Relaxed surfaces of Ti4Ta2Nb5 (P-1)

Miller indices refer to the conventional cell with roughly a = 2.9 Å, b = 7.2 Å, c = 9.7 Å, alpha = 91.8°, beta = 95.5°, gamma = 98.1°. A slab's termination, or an adsorbate's site, needn't be the most stable one. Unless it was free, the lattice is the bulk crystal's, which may come from another functional.

A (01-4) slab (25 Nb, 10 Ta and 20 Ti atoms, net moment 14.4 μB), relaxed in r2SCAN:
55
Lattice="2.8205 0 0 -1.0784 29.6233 0 0 0 24.2794" pbc="T T F"
Ti -0.202 20.112 7.524
Nb 1.858 1.216 7.582
Ti 2.652 4 7.56
Nb 0.896 6.741 7.628
Ti 1.963 9.479 7.596
Nb 0.109 12.214 7.598
Nb 0.852 14.756 7.551
Ta 1.657 17.372 7.59
Ti 0.889 22.943 7.557
Nb -0.126 28.273 7.561
Ta -0.862 25.644 7.683
Ti 0.9 2.669 9.736
Nb 1.767 21.524 9.723
Nb 1.823 5.384 9.784
Nb -0.01 8.092 9.802
Ta 0.892 10.816 9.8
Ti 1.867 13.455 9.848
Ti -0.04 16.138 9.764
Ta 0.885 18.815 9.761
Ti 0.799 26.924 9.828
Nb 1.717 29.604 9.842
Nb -0.068 24.249 9.856
Ti -0.216 20.171 12.036
Nb 1.845 1.338 12.148
Ta 2.593 4.027 12.094
Ti 1.893 9.449 12.083
Nb 0.873 14.823 12.131
Nb 1.802 17.475 12.132
Nb 0.82 22.892 12.14
Nb -0.161 28.31 12.147
Ti 0.825 6.713 12.196
Ta 0.125 12.134 12.185
Ti 1.857 25.614 12.244
Ti 0.852 2.707 14.432
Nb -0.077 16.181 14.438
Nb 1.708 21.536 14.423
Ti 2.759 0.024 14.515
Ta 1.826 5.346 14.48
Nb -0.091 8.07 14.477
Nb 0.896 10.778 14.495
Ti 1.819 13.493 14.543
Ti 0.841 18.861 14.452
Ta 0.756 26.97 14.519
Nb -0.127 24.261 14.557
Ta -0.318 20.141 16.596
Nb 1.867 1.405 16.729
Nb 2.61 3.948 16.682
Ti 0.755 6.683 16.683
Nb 1.823 9.421 16.651
Ti 0.067 12.162 16.719
Nb 0.861 14.946 16.698
Nb 1.767 17.512 16.718
Ti 0.751 22.842 16.723
Ta -0.017 28.413 16.69
Ti 1.843 25.673 16.755

A (023) slab (25 Nb, 10 Ta and 20 Ti atoms, net moment 14.4 μB), relaxed in r2SCAN:
55
Lattice="2.8205 0 0 -1.0159 29.603 0 0 0 24.2995" pbc="T T F"
Ti 0.995 18.644 7.422
Ti -0.184 24.186 7.436
Nb 1.667 21.421 7.461
Ti 0.925 26.981 7.478
Nb 0.103 0.129 7.635
Ti 1.108 2.894 7.643
Nb 1.852 13.292 7.649
Ta -0.161 15.907 7.609
Ta 2.141 5.554 7.742
Nb 1.082 10.753 7.742
Nb 0.127 8.155 7.764
Ti -0.016 20.124 9.584
Ta 0.91 22.798 9.613
Nb 1.797 25.538 9.63
Nb 1.865 17.411 9.698
Nb 2.005 1.426 9.812
Ti 1.012 14.743 9.827
Nb -0.003 28.314 9.754
Ta 0.099 4.145 9.933
Ti 1.107 6.784 9.988
Nb 2.008 9.451 10.049
Ti 0.034 12.094 9.993
Ti -0.027 24.112 11.921
Nb 0.946 18.757 12.004
Ta 1.732 21.443 11.981
Nb 0.837 26.889 11.976
Ti 1.129 2.701 12.129
Nb 0.055 16.148 12.15
Ti 1.801 29.594 12.17
Nb 2.093 5.406 12.323
Ta 1.198 10.852 12.318
Nb 1.984 13.538 12.295
Ti 0.137 8.183 12.378
Ti 0.076 20.201 14.306
Nb 0.922 22.844 14.25
Ti 1.823 25.511 14.311
Ta 0.011 28.15 14.366
Nb 1.941 1.266 14.488
Nb 0.113 3.981 14.546
Ti 1.918 17.552 14.473
Nb 1.065 14.884 14.601
Nb 1.133 6.757 14.669
Ta 2.02 9.497 14.686
Ti 0.126 12.172 14.716
Nb -0.018 24.14 16.535
Nb 1.848 21.543 16.558
Ta 0.789 26.742 16.557
Nb 1.022 2.563 16.664
Ta 0.27 16.388 16.691
Nb 1.078 19.003 16.651
Ti -0.999 29.401 16.656
Ti 2.005 5.314 16.821
Nb 1.263 10.874 16.839
Ti 0.293 8.109 16.863
Ti 1.935 13.651 16.878

A (03-1) slab (25 Nb, 10 Ta and 20 Ti atoms, net moment 12.9 μB), relaxed in r2SCAN:
55
Lattice="2.8205 0 0 0.7263 29.6224 0 0 0 24.3031" pbc="T T F"
Ti 2.669 8.019 7.535
Ti 2.802 0.073 7.56
Ta 1.711 2.737 7.645
Ta 0.99 5.38 7.623
Nb 1.93 10.808 7.586
Ti 0.824 13.535 7.587
Nb 2.567 16.254 7.645
Nb 1.783 18.821 7.637
Nb 0.827 21.383 7.645
Ti 2.812 24.143 7.558
Nb 1.731 26.914 7.58
Ti 0.877 9.469 9.696
Nb 0.792 25.536 9.73
Nb 0.893 1.406 9.843
Ti 2.78 4.076 9.807
Nb 1.82 6.754 9.82
Ta 2.69 12.128 9.787
Ta 1.815 14.859 9.842
Ti 1.753 22.817 9.801
Nb 2.642 28.257 9.752
Ti 0.768 17.487 9.899
Nb 2.711 20.161 9.92
Nb 0.028 0.008 12.069
Nb 1.853 10.724 12.111
Ti 0.89 13.408 12.082
Ta 2.792 24.239 12.079
Ti 1.653 26.862 12.093
Ti 1.837 2.735 12.221
Nb 0.874 5.419 12.192
Nb 2.774 8.071 12.152
Nb 2.699 16.134 12.234
Ti 1.8 18.903 12.211
Ta 0.66 21.526 12.224
Nb 0.742 25.605 14.383
Ti 2.685 28.279 14.404
Ta 0.912 1.284 14.461
Ta 2.857 4.015 14.516
Nb 0.907 9.389 14.483
Ti 2.767 12.067 14.496
Nb 1.833 14.737 14.46
Ti 1.7 22.948 14.502
Ti 1.849 6.674 14.608
Nb 0.811 17.508 14.551
Nb 2.66 20.23 14.573
Ti 1.902 2.608 16.716
Nb 0.797 5.335 16.717
Ta 1.737 10.763 16.68
Ta 1.015 13.406 16.658
Ti 2.746 16.07 16.743
Nb 1.722 18.851 16.723
Ti 0.641 21.622 16.745
Nb 2.626 24.383 16.658
Nb 1.67 26.945 16.666
Nb 0.886 29.511 16.658
Ti 2.878 8.124 16.768

A (102) slab (25 Nb, 10 Ta and 20 Ti atoms, net moment 11.8 μB), relaxed in r2SCAN:
55
Lattice="7.1825 0 0 0.3404 11.6867 0 0 0 24.3485" pbc="T T F"
Ti 0.828 3.308 7.539
Ti 5.256 2.262 7.574
Ta 3.401 4.436 7.596
Ti 4.122 7.544 7.629
Ti 2.282 9.78 7.574
Nb 4.952 10.648 7.606
Nb 7.116 0.082 7.688
Ta 2.64 1.064 7.705
Nb 5.981 5.399 7.714
Nb 1.498 6.392 7.667
Nb 6.883 8.559 7.725
Ti 4.926 0.624 9.782
Ti 0.445 1.689 9.76
Ta 3.065 2.798 9.762
Nb 5.664 3.816 9.834
Ti 1.909 8.097 9.768
Nb 4.558 9.146 9.85
Nb 1.152 4.887 9.863
Ti 3.763 5.944 9.868
Nb 6.436 7.003 9.895
Nb 7.17 10.208 9.879
Ta 2.633 11.225 9.933
Ta 2.711 1.283 12.112
Nb 5.348 2.249 12.137
Ti 0.102 0.107 12.151
Nb 0.777 3.297 12.157
Ti 3.373 4.306 12.187
Nb 6.075 5.438 12.174
Ti 1.594 6.571 12.162
Nb 4.189 7.58 12.192
Nb 6.801 8.628 12.211
Ta 2.256 9.594 12.236
Ti 4.865 10.769 12.197
Ta 2.674 11.339 14.415
Nb 4.979 0.669 14.469
Nb 0.408 1.731 14.499
Nb 5.713 3.874 14.453
Ti 1.204 4.932 14.48
Nb 3.815 5.99 14.486
Nb 6.485 7.061 14.515
Ti 3.058 2.78 14.581
Ta 1.902 8.079 14.587
Ti 4.522 9.188 14.589
Ti 7.223 10.253 14.566
Nb 5.266 2.318 16.623
Nb 6.169 5.478 16.634
Ta 2.327 9.813 16.644
Nb 0.015 0.229 16.742
Ti 0.844 3.332 16.719
Nb 3.469 4.485 16.682
Nb 5.033 10.795 16.66
Ti 2.684 1.096 16.774
Ta 1.566 6.441 16.753
Ti 4.139 7.569 16.81
Ti 6.893 8.615 16.775

A (-121) slab (25 Nb, 10 Ta and 20 Ti atoms, net moment 15.6 μB), relaxed in r2SCAN:
55
Lattice="8.5445 0 0 0.6576 9.8787 0 0 0 24.3243" pbc="T T F"
Ti 1.555 0.455 7.548
Ti 0.371 4.934 7.511
Ti 5.649 4.085 7.584
Ta 3.454 5.775 7.605
Ti 4.429 8.466 7.61
Nb 7.677 9.482 7.638
Nb 4.86 1.271 7.712
Nb 7.886 2.27 7.716
Nb 6.72 6.819 7.728
Nb 1.327 7.576 7.723
Ta 2.601 3.12 7.75
Ti 3.149 0.908 9.735
Nb 8.535 0.006 9.848
Ti 7.279 4.523 9.766
Ti 1.896 5.35 9.789
Ta 5.041 6.296 9.776
Ti 6.044 8.991 9.83
Nb 6.334 1.79 9.894
Nb 0.948 2.707 9.857
Ta 4.152 3.603 9.916
Nb 8.248 7.182 9.9
Nb 2.867 8.063 9.858
Ti 4.691 1.371 12.091
Ti 3.529 5.824 12.139
Ta 6.56 6.736 12.104
Nb 4.403 8.547 12.144
Nb 1.558 0.452 12.162
Nb 7.914 2.236 12.181
Nb 2.487 3.174 12.152
Ta 5.757 4.046 12.22
Ti 8.788 4.958 12.185
Nb 1.286 7.608 12.172
Ti 7.627 9.412 12.234
Nb 4.07 3.6 14.424
Ta 8.166 7.179 14.409
Nb 5.984 8.992 14.43
Nb 3.125 0.898 14.477
Ti 6.274 1.792 14.494
Nb 0.906 2.72 14.466
Ta 7.276 4.487 14.549
Ti 1.877 5.432 14.535
Nb 2.825 8.075 14.467
Ti 5.039 6.259 14.558
Ti 9.169 9.874 14.59
Nb 2.446 3.206 16.602
Nb 5.598 3.963 16.596
Ta 1.173 7.663 16.574
Nb 4.432 8.513 16.608
Nb 7.458 9.512 16.612
Nb 4.641 1.3 16.686
Ti 7.889 2.316 16.715
Ta 8.863 5.007 16.719
Ti 6.669 6.698 16.74
Ti 1.561 0.449 16.776
Ti 3.402 5.848 16.813

A (11-2) slab (25 Nb, 10 Ta and 20 Ti atoms, net moment 13.6 μB), relaxed in r2SCAN:
55
Lattice="8.0464 0 0 -2.6595 10.4823 0 0 0 24.3387" pbc="T T F"
Ti 2.719 0.921 7.527
Nb 0.003 2.853 7.62
Ti 5.416 4.813 7.62
Ti 0.172 5.664 7.586
Ta 2.825 6.599 7.602
Ti 2.71 9.446 7.624
Nb 0.045 0.096 7.737
Nb 5.385 1.901 7.72
Ta 2.689 3.814 7.748
Nb 5.327 7.688 7.667
Nb -0.056 8.484 7.71
Ti 1.408 1.927 9.785
Nb 6.765 3.804 9.826
Ti -1.248 6.661 9.78
Ta 1.449 7.594 9.768
Ti 1.363 10.467 9.79
Nb 6.753 0.973 9.889
Nb 4.081 2.856 9.859
Ta 1.38 4.771 9.946
Ti 4.088 5.728 9.861
Nb 4.087 8.562 9.876
Nb -1.294 9.527 9.879
Ti 0.095 2.909 12.143
Ta 0.124 8.533 12.098
Nb 0.017 0.035 12.181
Ti 2.703 0.889 12.196
Nb 5.423 1.899 12.169
Nb 2.782 3.763 12.158
Nb 5.478 4.744 12.176
Ta 0.015 5.748 12.241
Ti 2.706 6.71 12.164
Ti 5.48 7.57 12.175
Nb 2.708 9.536 12.162
Nb 4.092 2.826 14.45
Ta -1.241 9.51 14.393
Nb 6.764 0.942 14.48
Ti 6.822 3.814 14.548
Nb 1.433 4.753 14.46
Nb 4.098 5.719 14.463
Ti 4.098 8.553 14.478
Nb 1.421 10.477 14.512
Ti 1.391 1.871 14.554
Ta -1.309 6.687 14.571
Ti 1.388 7.62 14.558
Nb 5.461 1.898 16.619
Nb 2.754 3.703 16.602
Nb 0.196 5.797 16.628
Ta -2.55 10.467 16.591
Nb 2.795 0.946 16.719
Ti 5.476 4.834 16.715
Nb 2.859 6.593 16.672
Ta 5.36 7.681 16.736
Ti 2.77 9.467 16.719
Ti 0.08 2.878 16.812
Ti -0.032 8.617 16.753

A (01-3) slab (20 Nb, 8 Ta and 16 Ti atoms, net moment 10.4 μB), relaxed in r2SCAN:
44
Lattice="2.8205 0 0 0.8202 23.0109 0 0 0 26.5705" pbc="T T F"
Ti 2.636 19.655 7.599
Ta 1.668 17.067 7.905
Nb 0.866 14.481 8.133
Nb 2.92 11.962 8.405
Ti 1.962 9.254 8.642
Nb 0.908 6.528 8.911
Ti 2.704 3.798 9.077
Nb 1.959 1.063 9.322
Nb 1.683 21.376 9.538
Ta 0.882 18.713 9.941
Ti 2.776 16.058 10.228
Ti 1.854 13.414 10.545
Ta 0.885 10.78 10.725
Nb 2.811 8.074 10.961
Nb 1.839 5.377 11.177
Ti 0.921 2.655 11.367
Nb 0.826 22.981 11.64
Ti 2.66 20.285 12.034
Nb 1.81 17.625 12.449
Nb 0.882 14.99 12.706
Ta 2.933 12.327 12.981
Ti 1.894 9.629 13.114
Ti 0.825 6.922 13.456
Ta 2.607 4.224 13.59
Nb 1.837 1.561 13.865
Nb 1.729 21.936 14.121
Ti 0.879 19.276 14.537
Nb 2.713 16.581 14.931
Ti 1.798 13.896 15.204
Nb 0.88 11.174 15.393
Nb 2.728 8.477 15.61
Ta 1.834 5.771 15.845
Ti 0.865 3.137 16.026
Ti 2.764 0.493 16.343
Ta 2.657 20.849 16.63
Nb 1.856 18.186 17.033
Nb 0.76 15.487 17.249
Ti 2.835 12.753 17.493
Nb 1.811 10.023 17.66
Ti 0.757 7.297 17.928
Nb 2.62 4.589 18.165
Nb 1.853 2.07 18.438
Ta 1.871 22.495 18.665
Ti 0.903 19.906 18.972

A (02-1) slab (20 Nb, 8 Ta and 16 Ti atoms, net moment 8 μB), relaxed in r2SCAN with the first 16 atoms held:
44
Lattice="2.8205 0 0 -0.1487 20.333 0 0 0 28.2044" pbc="T T F"
Ti 2.712 7.452 11.781
Nb 1.808 10.158 12.062
Ti 0.841 12.842 12.434
Nb 2.696 15.508 12.695
Nb 1.75 18.188 13.012
Nb 0.952 0.535 13.329
Ti -0.013 3.201 13.589
Nb 1.84 5.885 13.962
Ti 0.937 8.591 14.242
Ta 2.627 11.213 14.55
Ta 1.896 13.924 14.87
Ti 0.766 16.546 15.177
Nb -0.137 19.252 15.458
Ti 1.865 1.603 15.831
Nb 0.899 4.269 16.091
Nb -0.047 6.949 16.408
Ti 1.807 10.815 7.645
Ta 0.725 13.376 7.896
Ta 0.019 16.01 8.201
Ti 1.674 18.662 8.435
Nb 1.029 1.055 8.821
Ti 2.777 3.787 9.118
Nb 1.754 6.41 9.382
Nb 0.892 9.044 9.667
Nb 2.713 11.759 9.958
Ti 1.79 14.452 10.197
Nb 0.816 17.125 10.545
Ti 2.669 19.841 10.784
Ta 1.816 2.136 11.147
Ta 0.959 4.846 11.48
Nb 1.813 9.636 16.734
Ti 0.812 12.337 17.05
Nb 2.691 15.001 17.317
Ti 1.811 17.657 17.652
Ta 0.786 20.27 17.958
Ta 0.061 2.659 18.228
Ti 1.892 5.293 18.532
Nb 0.843 8.017 18.772
Ti 2.617 10.725 19.087
Nb 1.768 13.49 19.368
Nb 0.793 16.072 19.719
Nb 0.011 18.667 19.986
Ti 1.959 1.095 20.305
Nb 0.875 3.729 20.498

A (010) slab (20 Nb, 8 Ta and 16 Ti atoms, net moment 8.3 μB), relaxed in r2SCAN:
44
Lattice="2.8205 0 0 -1.0706 19.4151 0 0 0 29.1272" pbc="T T F"
Nb -0.811 19.406 7.725
Nb 1.759 7.144 8.342
Nb -0.066 16.92 8.255
Ti -0.002 4.596 8.802
Ti 0.806 14.281 8.852
Nb 1.046 1.85 9.367
Nb 1.879 11.635 9.408
Ti -0.057 8.931 10.05
Ti 0.86 18.681 10.111
Ta 0.935 6.355 10.738
Ta 1.872 16.085 10.704
Ta 1.778 3.676 11.269
Ta -0.139 13.413 11.294
Ti 0.864 10.851 11.841
Ti 0.093 1.158 12.01
Nb 1.823 8.246 12.647
Nb -0.086 17.937 12.697
Ti -0.045 5.578 13.24
Ti 0.852 15.264 13.23
Nb 0.989 2.988 13.905
Nb 1.842 12.694 13.878
Nb -0.085 10.085 14.513
Nb 1.937 0.357 14.614
Nb 0.863 7.454 15.222
Nb 1.759 17.162 15.249
Ti 1.897 4.864 15.887
Ti -0.071 14.593 15.897
Nb 0.867 11.92 16.43
Nb 0.028 2.195 16.48
Ti 1.759 9.284 17.118
Ti -0.083 19.006 17.286
Ta 0.92 16.443 17.833
Ta 0.074 6.766 17.858
Ta 0.916 4.087 18.389
Ta 1.73 13.772 18.423
Ti -0.079 11.176 19.016
Ti 1.909 1.51 19.077
Nb 1.723 18.221 19.719
Nb 0.806 8.591 19.76
Ti 1.853 5.845 20.325
Ti -0.025 15.575 20.275
Nb 0.092 3.298 20.785
Nb 0.847 12.937 20.872
Nb 1.592 10.45 21.402

A (012) slab (30 Nb, 12 Ta and 24 Ti atoms, net moment 18.6 μB), relaxed in r2SCAN:
66
Lattice="2.8205 0 0 0.8827 35.2952 0 0 0 26.6391" pbc="T T F"
Nb 0.955 35.123 7.681
Nb 2.831 32.655 7.908
Nb 0.739 14.899 8.127
Ta 2.089 30.08 8.31
Ta 2.769 12.383 8.4
Ti 1.061 27.4 8.572
Ti 1.902 9.761 8.668
Nb 0.934 7.022 9.001
Nb 2.931 24.689 8.978
Ti 2.838 4.331 9.214
Ti 1.995 21.986 9.227
Ti 1.849 1.528 9.606
Ti 0.967 19.249 9.567
Nb 2.732 16.541 9.981
Nb 1.861 34.218 10.045
Ti 1.003 31.57 10.343
Ti 1.836 13.92 10.457
Ta 2.864 28.971 10.666
Ta 0.829 11.291 10.751
Nb 2.789 8.608 11.015
Nb 1.981 26.299 10.957
Nb 1.855 5.956 11.326
Nb 1.028 23.629 11.294
Nb 0.943 3.266 11.596
Nb 2.881 20.876 11.562
Ta 2.003 18.204 12.008
Ta 0.14 0.626 12.071
Ti 2.822 33.27 12.488
Ti 0.913 15.626 12.583
Nb 2.83 12.934 12.943
Nb 2.019 30.565 12.863
Ti 1.906 10.223 13.141
Ti 1.104 27.926 13.072
Ti 2.821 25.281 13.498
Ti 0.803 7.578 13.567
Nb 1.897 22.57 13.696
Nb 2.708 4.939 13.776
Ti 0.993 19.878 14.056
Ti 1.905 2.233 14.151
Ta 2.724 17.299 14.631
Ta 1.767 34.878 14.568
Nb 0.964 32.237 15.043
Nb 1.846 14.628 15.077
Nb 0.878 11.875 15.345
Nb 2.872 29.547 15.313
Nb 1.938 26.896 15.624
Nb 2.746 9.204 15.682
Ta 1.077 24.213 15.888
Ta 1.863 6.533 15.973
Ti 2.891 21.584 16.182
Ti 0.904 3.933 16.296
Nb 0.046 1.285 16.594
Nb 1.995 18.962 16.658
Ti 2.878 33.975 17.033
Ti 0.94 16.254 17.072
Ti 2.732 13.517 17.412
Ti 1.888 31.173 17.425
Nb 0.972 28.481 17.638
Nb 1.796 10.815 17.661
Ti 2.825 25.743 17.971
Ti 0.845 8.103 18.067
Ta 1.958 23.121 18.239
Ta 2.638 5.424 18.329
Nb 1.168 20.605 18.512
Nb 1.896 2.849 18.731
Nb 0.951 0.381 18.958

A (001) slab (10 Nb, 4 Ta and 8 Ti atoms, net moment 3.9 μB), relaxed in r2SCAN with the first 12 atoms held:
22
Lattice="2.8205 0 0 -0.9219 7.123 0 0 0 33.3755" pbc="T T F"
Ti 1.932 5.564 11.873
Ti 1.912 1.059 12.722
Ta 0.877 3.567 13.638
Nb 0.077 6.118 14.494
Nb 0.058 1.512 15.393
Ti 2.007 4.063 16.231
Nb 1.024 6.623 17.145
Ti 0.962 2.059 18.058
Nb 0.09 4.611 18.896
Nb 0.071 0.004 19.796
Ta 2.092 2.556 20.651
Ti 1.057 5.064 21.568
Nb -0.838 7.079 7.708
Ti 1.893 2.466 8.394
Nb 0.957 5.116 9.223
Nb 0.988 0.514 10.155
Ta 0.159 3.108 10.921
Ti 1.016 0.519 22.472
Ta 0.074 3.064 23.297
Nb 2.019 5.619 24.182
Nb 2.108 1.055 25.01
Ti 1.174 3.499 25.744

A (01-1) slab (10 Nb, 4 Ta and 8 Ti atoms, net moment 2.9 μB), relaxed in r2SCAN:
22
Lattice="2.8205 0 0 -1.0236 11.7409 0 0 0 27.2462" pbc="T T F"
Nb 1.853 4.398 7.752
Ti 0.85 6.767 8.687
Ti 0.933 2.296 9.097
Nb -0.107 9.226 9.711
Ta -0.089 4.65 10.239
Nb -0.923 11.704 10.698
Ta 1.903 7.149 11.276
Nb 1.897 2.417 11.711
Ti 0.859 9.57 12.251
Ti 0.942 4.951 12.809
Nb 0.975 0.292 13.305
Nb -0.1 7.431 13.941
Ti -0.067 2.772 14.437
Ti 1.813 9.894 14.995
Nb 1.799 5.306 15.535
Ta 1.793 0.574 15.971
Nb 0.774 7.76 16.548
Ta 0.964 3.073 17.007
Nb -0.042 10.238 17.535
Ti -0.058 5.427 18.149
Ti 0.025 0.956 18.56
Nb 1.843 3.325 19.494

A (011) slab (10 Nb, 4 Ta and 8 Ti atoms, net moment 4.9 μB), relaxed in r2SCAN with the first 8 atoms held:
22
Lattice="2.8205 0 0 -0.047 12.3329 0 0 0 25.5716" pbc="T T F"
Nb 0.024 2.631 10.994
Ti 0.915 5.267 11.535
Ti 1.96 7.942 11.981
Nb 0.03 10.578 12.522
Ti 0.99 0.914 13.049
Ta 2.045 3.536 13.528
Nb 0.043 6.185 14.058
Nb 0.977 8.806 14.558
Ti 1.974 8.884 7.608
Ta 0.141 11.455 8.071
Nb 0.952 1.762 8.549
Nb 1.942 4.349 9.027
Nb 0.052 6.99 9.484
Ta 0.907 9.647 9.989
Ti 1.873 12.308 10.439
Nb 1.912 11.443 15.125
Ta 0.048 1.77 15.544
Ti 0.957 4.384 16.03
Nb 1.95 7.041 16.492
Ti 0.048 9.678 17.014
Ti 1.066 0.139 17.534
Nb 2.085 2.71 17.886

A (01-2) slab (15 Nb, 6 Ta and 12 Ti atoms, net moment 5.1 μB), relaxed in r2SCAN with the first 13 atoms held:
33
Lattice="2.8205 0 0 -0.1017 16.8207 0 0 0 28.323" pbc="T T F"
Ti 1.735 14.202 11.876
Ta 2.674 4.518 12.252
Nb 0.864 11.635 12.662
Nb 1.874 1.94 13.023
Nb 2.743 9.06 13.377
Nb 0.832 16.186 13.738
Ta 1.943 6.482 14.149
Ti -0.04 13.618 14.525
Ti 0.909 3.904 14.845
Nb 1.797 11 15.253
Ti 2.787 1.275 15.661
Ti 0.813 8.381 15.981
Ta 1.651 15.518 16.357
Ti 1.573 12.84 7.693
Ta 0.637 10.304 8.319
Nb 2.681 7.744 9.011
Nb 0.68 14.781 9.348
Nb 1.909 5.262 9.749
Ta 2.675 12.239 10.109
Ti 1.006 2.621 10.475
Ti 1.771 9.652 10.755
Nb -0.075 16.754 11.185
Ti 0.837 7.086 11.542
Nb 2.737 5.824 16.768
Nb 0.852 12.947 17.098
Nb 1.821 3.249 17.501
Nb 2.702 10.394 17.75
Ta 0.939 0.644 18.189
Ti 1.899 7.794 18.48
Ti 2.689 14.946 18.958
Nb 0.86 5.137 19.223
Ti 2.755 2.487 20.006
Nb 1.826 0.022 20.605

A (131) slab (35 Nb, 14 Ta and 28 Ti atoms, net moment 2.9 μB), relaxed in r2SCAN:
77
Lattice="10.3872 0 0 -2.9955 11.3937 0 0 0 24.8982" pbc="T T F"
Ti 9.479 2.007 7.584
Ti 3.193 4.058 7.638
Ta 2.139 0.944 7.732
Nb 6.32 2.985 7.672
Nb 0.134 5.147 7.671
Nb 4.299 7.211 7.66
Ti 1.216 8.284 7.651
Nb -1.92 9.316 7.69
Ti 5.301 10.31 7.654
Ta 2.258 11.324 7.696
Nb 7.383 6.208 7.773
Ta 4.259 1.972 9.108
Ta 1.108 3.101 9.133
Ti 8.444 4.017 9.118
Nb 5.298 5.116 9.083
Nb -0.867 7.2 9.103
Nb 3.255 9.27 9.145
Nb -2.951 11.354 9.136
Ti 7.356 1.011 9.178
Ti 2.22 6.146 9.169
Nb 6.374 8.248 9.169
Ti 0.179 10.302 9.236
Ti 2.169 1.029 10.738
Ti 6.305 3.1 10.73
Ta 3.271 4.024 10.742
Ti 7.431 6.102 10.735
Nb 9.445 2.007 10.809
Ta 0.094 5.162 10.775
Nb 4.3 7.203 10.761
Ti 1.182 8.172 10.819
Nb -1.911 9.25 10.777
Nb 5.383 10.298 10.827
Nb 2.268 11.344 10.8
Nb 7.362 0.961 12.449
Nb 8.437 4.072 12.409
Ti 5.285 5.164 12.449
Ta 2.266 6.087 12.395
Ti 6.443 8.152 12.449
Ti 0.177 10.256 12.432
Nb -2.887 11.322 12.448
Nb 4.228 1.994 12.451
Ti 1.164 3.06 12.466
Ta -0.925 7.229 12.503
Nb 3.291 9.243 12.49
Nb 9.46 1.972 14.098
Nb 6.346 3.018 14.071
Nb 3.252 4.066 14.121
Ti 0.159 5.143 14.079
Nb 7.428 6.112 14.138
Ta 1.247 8.154 14.123
Nb 2.283 11.309 14.089
Ti 2.167 0.893 14.16
Ti 4.297 7.213 14.163
Ta -1.93 9.291 14.156
Ti 5.424 10.215 14.168
Ti 7.367 0.911 15.72
Ti 1.162 3.014 15.662
Nb 5.354 5.068 15.729
Ti -0.879 7.169 15.729
Nb 4.292 1.962 15.762
Nb 8.473 4.046 15.753
Nb 2.208 6.116 15.795
Nb 6.43 8.199 15.816
Ti 3.284 9.299 15.78
Ta 0.233 10.214 15.765
Ta -2.918 11.344 15.79
Nb 4.345 7.108 17.125
Ta 2.198 0.978 17.166
Ta 9.47 1.992 17.202
Ti 6.427 3.006 17.244
Nb 3.261 4 17.208
Ti 0.125 5.031 17.248
Nb 7.429 6.105 17.238
Nb 1.207 8.168 17.227
Nb 5.408 10.331 17.226
Ti -1.852 9.257 17.26
Ti 2.249 11.308 17.314

A (1-33) slab (35 Nb, 14 Ta and 28 Ti atoms, net moment 0.6 μB), relaxed in r2SCAN:
77
Lattice="10.3723 0 0 3.242 11.4266 0 0 0 24.8733" pbc="T T F"
Ti 5.15 0.089 7.599
Ti 7.253 4.169 7.634
Ti 10.431 5.272 7.608
Ti 12.49 9.355 7.645
Nb 8.305 1.09 7.666
Nb 1.065 2.103 7.738
Ta 4.092 3.188 7.731
Ta 3.11 6.267 7.691
Nb 6.264 7.314 7.703
Nb 9.398 8.315 7.665
Nb 5.248 10.466 7.663
Nb 10.316 0.028 9.106
Nb 3.095 1.092 9.144
Ta 6.254 2.103 9.117
Ta 5.159 5.261 9.106
Nb 8.337 6.243 9.098
Nb 11.461 7.329 9.14
Nb 7.334 9.399 9.089
Ti 10.411 10.469 9.136
Ti 9.355 3.196 9.169
Ti 2.022 4.227 9.211
Ti 4.208 8.35 9.179
Ti 4.16 3.163 10.72
Ta 7.207 4.242 10.742
Ti 6.297 7.281 10.702
Nb 5.266 10.446 10.736
Nb 5.128 0.06 10.754
Ta 8.319 1.06 10.772
Ti 1.01 2.104 10.784
Nb 10.373 5.244 10.818
Nb 3.14 6.294 10.801
Nb 9.377 8.359 10.765
Ti 12.482 9.456 10.788
Ti 6.189 2.136 12.418
Ta 9.256 3.194 12.382
Nb 2.099 4.165 12.443
Nb 5.212 5.283 12.447
Nb 11.443 7.326 12.437
Ti 4.217 8.402 12.391
Nb 7.302 9.368 12.426
Nb 10.415 10.486 12.43
Ta 0.016 0.03 12.491
Ti 3.082 1.088 12.455
Ti 8.297 6.25 12.482
Ti 8.262 1.12 14.089
Ta 0.953 2.164 14.101
Nb 4.144 3.164 14.12
Nb 7.248 4.205 14.137
Ti 10.404 5.195 14.085
Nb 3.137 6.292 14.109
Nb 9.374 8.358 14.072
Nb 12.513 9.407 14.055
Ta 5.306 10.409 14.131
Ti 5.112 0.062 14.154
Ti 6.217 7.37 14.172
Ti 10.289 0.029 15.704
Nb 6.177 2.133 15.729
Ti 2.103 4.182 15.737
Ti 8.306 6.302 15.694
Nb 11.426 7.322 15.733
Ti 10.491 10.424 15.663
Ta 3.018 1.122 15.757
Nb 9.328 3.196 15.768
Nb 5.18 5.252 15.785
Nb 4.177 8.408 15.775
Ta 7.355 9.391 15.768
Ta 5.18 0.036 17.142
Nb 8.207 1.122 17.136
Nb 0.966 2.135 17.207
Nb 7.266 4.186 17.21
Ti 10.396 5.296 17.229
Nb 3.116 6.336 17.208
Nb 6.249 7.337 17.171
Ta 9.404 8.384 17.182
Ti 5.261 10.482 17.239
Ti 4.121 3.135 17.274
Ti 12.456 9.379 17.266
